Relaxed structures from a DFT study of an adlayer of (CH3)3CN on Si-terminated NbSi2(10-12)

They can include metastable forms and reference structures, such as a clean host or a free molecule. Learned potentials proposed many of the starting structures, and made any amorphous part.

A slab (C40H90N10Nb36Si80), relaxed in rev-vdW-DF2 with the first 60 atoms held:
256
Lattice="14.3393 0 0 -1.4309 14.2677 0 0 0 27.5" pbc="T T F"
Si 10.837 1.617 6
Si 6.56 2.243 6.037
Si -0.275 5.184 6
Si 9.787 5.81 6.037
Si 2.952 8.751 6
Si 13.014 9.377 6.037
Si 6.179 12.318 6
Si 1.902 12.944 6.037
Si 13.782 0.504 6.487
Si 2.67 4.071 6.487
Si 5.897 7.638 6.487
Si 9.124 11.205 6.487
Nb 8.364 0.541 6.881
Si 4.105 1.081 6.863
Nb 11.592 4.108 6.881
Si 7.332 4.648 6.863
Nb 0.479 7.675 6.881
Si 10.559 8.215 6.863
Nb 3.706 11.241 6.881
Si -0.553 11.782 6.863
Nb 0.284 2.986 7.313
Nb 3.511 6.553 7.313
Nb 6.738 10.12 7.313
Nb 9.965 13.687 7.313
Nb 1.702 0.082 7.744
Nb 4.929 3.648 7.744
Nb 8.156 7.215 7.744
Nb 11.384 10.782 7.744
Si 9.119 3.031 7.763
Si 12.346 6.598 7.763
Si 1.234 10.165 7.763
Si 4.461 13.732 7.763
Si 12.238 1.901 8.138
Si 1.126 5.468 8.138
Si 4.353 9.035 8.138
Si 7.58 12.602 8.138
Si 6.803 2.023 8.588
Si 2.526 2.649 8.626
Si 10.03 5.59 8.588
Si 5.753 6.216 8.626
Si 13.257 9.157 8.588
Si 8.981 9.783 8.626
Si 2.145 12.724 8.588
Si 12.208 13.35 8.626
Si 9.748 0.911 9.076
Si 12.975 4.478 9.076
Si 1.863 8.045 9.076
Si 5.09 11.611 9.076
Nb 4.331 0.947 9.47
Si 0.071 1.487 9.451
Nb 7.558 4.514 9.47
Si 3.298 5.054 9.451
Nb 10.785 8.081 9.47
Si 6.525 8.621 9.451
Nb -0.327 11.648 9.47
Si 9.753 12.188 9.451
Nb 10.589 3.393 9.901
Nb -0.523 6.959 9.901
Nb 2.704 10.526 9.901
Nb 5.931 14.093 9.901
Nb 12.003 0.508 10.316
Si 5.093 3.463 10.304
Nb 0.908 4.1 10.301
Si 8.304 7 10.346
Nb 4.111 7.611 10.325
Si 11.53 10.601 10.322
Si 0.416 14.143 10.331
Nb 7.379 11.237 10.423
Si 8.266 2.286 10.715
Si 11.447 5.835 10.731
Si 0.356 9.437 10.703
Si 3.526 12.981 10.695
Si 8.236 13.862 11.149
Si 2.661 2.402 11.214
Si 9.219 9.516 11.214
Si 12.817 3.046 11.277
Si 5.941 5.97 11.298
Si 1.705 6.654 11.277
Si 4.966 10.167 11.272
Si 12.361 13.115 11.309
Si 5.823 1.293 11.59
Si 12.261 8.451 11.571
Si 1.097 12.013 11.633
Si 8.979 4.877 11.661
Nb 0.298 1.359 12.016
Nb 3.524 4.924 12.009
Nb 6.744 8.439 12.046
Si 5.619 12.488 11.988
Si 10.462 1.913 12.135
Si 13.643 5.393 12.089
Si 2.58 9.112 12.108
Nb 9.965 12.077 12.081
Nb 3.446 0.174 12.428
Nb 6.655 3.731 12.38
Nb 9.879 7.265 12.441
Nb 13.062 10.861 12.412
Si 12.204 0.372 12.943
Si 4.309 2.641 12.943
Si 0.944 3.779 12.877
Nb 11.143 4.419 12.939
Nb 3.32 11.627 12.934
Si 4.299 7.657 12.966
Nb 0.164 8.131 12.991
Nb 8.022 1.156 13.094
Si -0.312 13.366 13.102
Si 7.546 6.179 13.227
Si 10.72 9.783 13.177
Si 7.825 10.488 13.243
Si 7.665 12.863 13.225
Si 12.353 6.902 13.409
Si 4.457 14.017 13.444
Si 2.151 6.52 13.715
Si 0.876 10.787 13.738
N 2.086 4.717 13.963
Si 8.781 3.588 14.078
N 9.422 10.576 14.136
N 10.998 6.218 14.237
N -0.444 12.058 14.329
N 7.361 4.797 14.406
N 3.156 13.355 14.367
H 4.862 5.888 14.626
H 11.921 13.83 14.639
Si 12.448 2.368 14.717
Si 4.949 10.154 14.672
N 1.14 7.467 14.759
H 11.338 12.17 14.777
H 1.322 2.128 14.931
N 8.391 2.056 14.908
H 3.068 2.404 15.01
H 4.853 3.57 15.027
H -0.209 3.956 15.032
H 6.116 6.974 15.307
H 8.802 8.478 15.258
C 11.874 12.962 15.306
H 0.471 14.139 15.273
H 6.345 2.716 15.417
C 1.895 4.183 15.389
C 2.105 2.687 15.457
H 0.281 5.581 15.511
C 5.543 6.048 15.473
H 10.855 8.492 15.52
C 6.466 4.858 15.648
C -1.033 12.593 15.642
H 9.034 12.64 15.626
H 10.267 0.341 15.714
C 5.699 3.543 15.721
C 0.454 4.52 15.698
C 10.939 6.378 15.717
H 8.805 6.77 15.699
C 9.268 10.546 15.651
H 7.223 13.863 15.731
H 12.479 7.882 15.841
H 7.398 9.413 15.789
H 1.051 10.059 15.8
H 11.445 10.287 15.805
H 7.469 11.779 15.829
H 5.344 13.918 15.8
H 4.822 1.28 15.853
C 8.476 9.266 15.943
C 3.254 13.397 15.872
H 0.397 0.48 15.974
H 9.282 5.111 16.017
H 3.401 7.51 15.955
H -0.498 9.19 15.953
H 5.057 12.176 16.025
H 1.422 12.29 15.966
C -0.323 13.913 15.995
H 12.858 5.496 16.053
C 11.417 7.756 16.094
C 8.534 11.789 16.096
N 12.913 2.055 16.241
H 11.519 4.348 16.187
C 9.544 6.15 16.21
C 1.253 7.933 16.169
H 3.014 9.187 16.18
N 5.239 10.006 16.247
H 11.306 13.299 16.179
C 9.313 0.288 16.263
H 3.213 0.684 16.253
C 8.693 1.666 16.324
H 3.818 4.451 16.34
C 0.527 9.25 16.335
H 2.867 11.321 16.297
C 4.704 13.175 16.29
C 4.271 0.499 16.392
C 2.802 4.812 16.431
C 11.832 5.374 16.397
H 2.805 5.898 16.386
H 4.948 6.201 16.376
C 10.59 10.568 16.427
H 2.112 2.379 16.508
H 10.686 2.499 16.496
C 2.721 8.181 16.49
C 2.391 12.296 16.459
H 5.321 3.337 16.73
H 0.172 4.257 16.722
H 6.58 1.239 16.849
H 12.964 10.721 16.779
H 10.778 11.562 16.829
C -0.949 11.714 16.893
C 9.714 2.568 16.99
H 9.407 3.616 17.024
C 7.084 5.1 17.046
H 8.637 8.92 16.974
H 0.145 13.86 16.985
H -0.459 6.91 17.127
H 7.431 6.127 17.168
H 11.284 7.943 17.169
H 8.614 11.91 17.184
C 7.486 1.638 17.291
H 7.879 4.413 17.331
H 9.493 6.338 17.293
C 0.613 7.059 17.289
H 10.539 9.886 17.283
H 0.077 11.62 17.254
H 8.067 14.155 17.271
H 2.441 4.516 17.429
H 1.083 6.091 17.447
H 0.506 9.537 17.394
H 4.813 13.296 17.379
H 4.495 0.588 17.468
H 11.802 5.543 17.482
H 6.584 8.049 17.54
H 2.248 12.442 17.542
H 2.905 8.079 17.566
C 13.074 1.964 17.694
H 7.26 2.63 17.692
C 5.391 9.862 17.688
H 12.822 12.229 17.684
H 11.392 0.557 17.84
H 0.773 1.087 17.823
H 6.262 4.961 17.766
H 4.867 7.729 17.85
H 11.564 14.059 17.925
H 9.834 2.23 18.03
H 0.729 2.86 17.977
H 7.524 10.33 17.982
H 6.459 11.761 17.952
H 7.757 0.995 18.143
C 5.698 8.403 18.08
H 3.199 9.984 18.099
C 12.41 0.671 18.224
C 0.199 1.928 18.207
H 11.459 3.406 18.249
H 0.726 7.624 18.227
H 13.101 4.069 18.294
C 6.543 10.715 18.268
C 12.496 3.173 18.48
C 4.15 10.359 18.48
H 4.11 11.456 18.472
H 5.903 8.338 19.161
H 12.374 0.686 19.325
H 0.17 1.835 19.304
H 6.482 10.683 19.367
H 4.251 10.037 19.528
H 12.562 2.952 19.557

A slab (Nb36Si80), relaxed in rev-vdW-DF2 with the first 60 atoms held:
116
Lattice="14.3393 0 0 -1.4309 14.2677 0 0 0 27.5" pbc="T T F"
Si 10.837 1.617 6
Si 6.56 2.243 6.037
Si -0.275 5.184 6
Si 9.787 5.81 6.037
Si 2.952 8.751 6
Si 13.014 9.377 6.037
Si 6.179 12.318 6
Si 1.902 12.944 6.037
Si 13.782 0.504 6.487
Si 2.67 4.071 6.487
Si 5.897 7.638 6.487
Si 9.124 11.205 6.487
Nb 8.364 0.541 6.881
Si 4.105 1.081 6.863
Nb 11.592 4.108 6.881
Si 7.332 4.648 6.863
Nb 0.479 7.675 6.881
Si 10.559 8.215 6.863
Nb 3.706 11.241 6.881
Si -0.553 11.782 6.863
Nb 0.284 2.986 7.313
Nb 3.511 6.553 7.313
Nb 6.738 10.12 7.313
Nb 9.965 13.687 7.313
Nb 1.702 0.082 7.744
Nb 4.929 3.648 7.744
Nb 8.156 7.215 7.744
Nb 11.384 10.782 7.744
Si 9.119 3.031 7.763
Si 12.346 6.598 7.763
Si 1.234 10.165 7.763
Si 4.461 13.732 7.763
Si 12.238 1.901 8.138
Si 1.126 5.468 8.138
Si 4.353 9.035 8.138
Si 7.58 12.602 8.138
Si 6.803 2.023 8.588
Si 2.526 2.649 8.626
Si 10.03 5.59 8.588
Si 5.753 6.216 8.626
Si 13.257 9.157 8.588
Si 8.981 9.783 8.626
Si 2.145 12.724 8.588
Si 12.208 13.35 8.626
Si 9.748 0.911 9.076
Si 12.975 4.478 9.076
Si 1.863 8.045 9.076
Si 5.09 11.611 9.076
Nb 4.331 0.947 9.47
Si 0.071 1.487 9.451
Nb 7.558 4.514 9.47
Si 3.298 5.054 9.451
Nb 10.785 8.081 9.47
Si 6.525 8.621 9.451
Nb -0.327 11.648 9.47
Si 9.753 12.188 9.451
Nb 10.589 3.393 9.901
Nb -0.523 6.959 9.901
Nb 2.704 10.526 9.901
Nb 5.931 14.093 9.901
Nb 12.007 0.494 10.309
Si 5.085 3.427 10.324
Nb 0.895 4.062 10.309
Si 8.312 6.994 10.323
Nb 4.122 7.628 10.309
Si 11.539 10.561 10.323
Nb 7.349 11.195 10.309
Si 0.426 14.128 10.323
Si 8.222 2.305 10.711
Si 11.449 5.872 10.711
Si 0.337 9.439 10.711
Si 3.563 13.006 10.711
Si 12.835 3.072 11.183
Si 1.723 6.637 11.182
Si 4.95 10.204 11.182
Si 8.178 13.772 11.183
Si 2.722 2.429 11.256
Si 5.949 5.996 11.256
Si 9.176 9.563 11.255
Si 12.404 13.129 11.255
Si 5.709 1.326 11.705
Si 8.935 4.893 11.705
Si 12.163 8.46 11.705
Si 1.05 12.027 11.706
Nb 0.305 1.384 12.035
Nb 3.533 4.951 12.035
Nb 6.76 8.517 12.036
Nb 9.987 12.084 12.035
Si 10.463 1.901 12.215
Si 13.69 5.468 12.217
Si 2.578 9.035 12.216
Si 5.805 12.602 12.216
Nb 3.356 0.203 12.407
Nb 6.583 3.77 12.407
Nb 9.81 7.337 12.407
Nb 13.038 10.904 12.407
Si 12.269 0.228 12.946
Nb 7.965 0.889 12.864
Si 1.156 3.795 12.945
Nb 11.191 4.457 12.863
Si 4.383 7.364 12.945
Nb 0.08 8.022 12.863
Si 7.61 10.929 12.945
Nb 3.307 11.59 12.864
Si 4.204 2.636 13.204
Si 7.43 6.204 13.204
Si 10.657 9.77 13.204
Si -0.456 13.338 13.204
Si 12.806 2.604 13.578
Si 8.921 3.298 13.604
Si 1.694 6.168 13.577
Si 12.147 6.866 13.604
Si 4.926 9.74 13.578
Si 1.036 10.432 13.603
Si 8.147 13.302 13.578
Si 4.262 14 13.603
